Relaxed crystal structures

Tl3VO4 (Imm2), relaxed in PBEsol:
{"group": "Imm2", "cell": {"a": 5.848, "b": 8.16, "c": 6.415}, "sites": [["V", "2a", 0, 0, 0], ["Tl", "2b", 0, 0.5, 0.038], ["Tl", "4d", 0, 0.2661, 0.5185], ["O", "4d", 0, 0.1729, 0.15], ["O", "4c", 0.2465, 0, 0.8514]]}

Tl7V2O10 (P3), relaxed in r2SCAN:
{"group": "P3", "cell": {"a": 7.026, "c": 9.95}, "sites": [["Tl", "1a", 0, 0, 0], ["Tl", "3d", 0.6707, -0.0994, 0.3457], ["Tl", "3d", 0.3063, -0.0545, 0.7257], ["V", "1b", "1/3", "2/3", 0.0317], ["V", "1c", "2/3", "1/3", 0.5036], ["O", "1a", 0, 0, 0.2047], ["O", "1a", 0, 0, 0.7932], ["O", "1b", "1/3", "2/3", 0.2076], ["O", "3d", 0.2121, 0.8109, 0.9758], ["O", "1c", "2/3", "1/3", 0.6777], ["O", "3d", 0.8953, 0.3295, 0.4476]]}

Tl4VO5 (P3), no spin, relaxed in r2SCAN:
{"group": "P3", "cell": {"a": 6.954, "c": 10.235}, "sites": [["Tl", "1a", 0, 0, 0], ["Tl", "1c", "2/3", "1/3", 0.9511], ["Tl", "3d", 0.6651, -0.0933, 0.3428], ["Tl", "3d", 0.2537, -0.1021, 0.7049], ["V", "1b", "1/3", "2/3", 0.0134], ["V", "1c", "2/3", "1/3", 0.5355], ["O", "1a", 0, 0, 0.1954], ["O", "1a", 0, 0, 0.801], ["O", "1b", "1/3", "2/3", 0.178], ["O", "3d", 0.2905, 0.8788, 0.9589], ["O", "1c", "2/3", "1/3", 0.7073], ["O", "3d", 0.8787, 0.2998, 0.4783]]}

Tl3VO4 (Ama2), relaxed in r2SCAN:
{"group": "Ama2", "cell": {"a": 8.466, "b": 8.408, "c": 8.668}, "sites": [["V", "4b", 0.25, 0.2211, 0], ["Tl", "4b", 0.25, 0.7316, 0.0136], ["Tl", "4a", 0, 0, 0.2535], ["Tl", "4a", 0, 0, 0.7746], ["O", "8c", 0.0827, 0.3067, 0.072], ["O", "4b", 0.25, 0.2356, 0.8013], ["O", "4b", 0.25, 0.0238, 0.0588]]}

Tl3VO4 (R3m), relaxed in r2SCAN:
{"group": "R3m", "cell": {"a": 5.93, "c": 15.522}, "sites": [["V", "3a", 0, 0, 0], ["Tl", "3a", 0, 0, 0.2694], ["Tl", "3a", 0, 0, 0.5151], ["Tl", "3a", 0, 0, 0.7467], ["O", "3a", 0, 0, 0.1086], ["O", "9b", 0.8409, 0.1591, 0.9639]]}

Tl3VO4 (P63mc), relaxed in r2SCAN:
{"group": "P6_3mc", "cell": {"a": 5.986, "c": 10.756}, "sites": [["V", "2b", "1/3", "2/3", 0], ["Tl", "2b", "1/3", "2/3", 0.3854], ["Tl", "2b", "1/3", "2/3", 0.7207], ["Tl", "2a", 0, 0, 0.0813], ["O", "2b", "1/3", "2/3", 0.1582], ["O", "6c", 0.1808, 0.8192, 0.9374]]}

Tl3VO4 (R3m), no spin, relaxed in r2SCAN:
{"group": "R3m", "cell": {"a": 8.004, "c": 8.425}, "sites": [["Tl", "9b", 0.1573, 0.8427, 0], ["V", "3a", 0, 0, 0.5886], ["O", "3a", 0, 0, 0.3794], ["O", "9b", 0.2151, 0.7849, 0.3126]]}

Ba6V2O11 (Pm), relaxed in r2SCAN:
{"group": "Pm", "cell": {"a": 6.152, "b": 8.165, "c": 6.343, "beta": 91.32}, "sites": [["Ba", "1a", 0, 0, 0], ["Ba", "1b", 0.3942, 0.5, 0.389], ["Ba", "2c", 0.4936, 0.251, 0.9152], ["Ba", "2c", 0.9189, 0.2406, 0.4801], ["V", "1a", 0.4587, 0, 0.4789], ["V", "1b", 0.9883, 0.5, 0.9758], ["O", "1a", 0.2102, 0, 0.3492], ["O", "1a", 0.3071, 0, 0.7497], ["O", "1a", 0.659, 0, 0.2603], ["O", "1a", 0.7484, 0, 0.6999], ["O", "1b", 0.2031, 0.5, 0.7683], ["O", "1b", 0.7596, 0.5, 0.184], ["O", "1b", 0.7824, 0.5, 0.7724], ["O", "2c", 0.0963, 0.319, 0.0893], ["O", "2c", 0.4956, 0.2243, 0.5096]]}
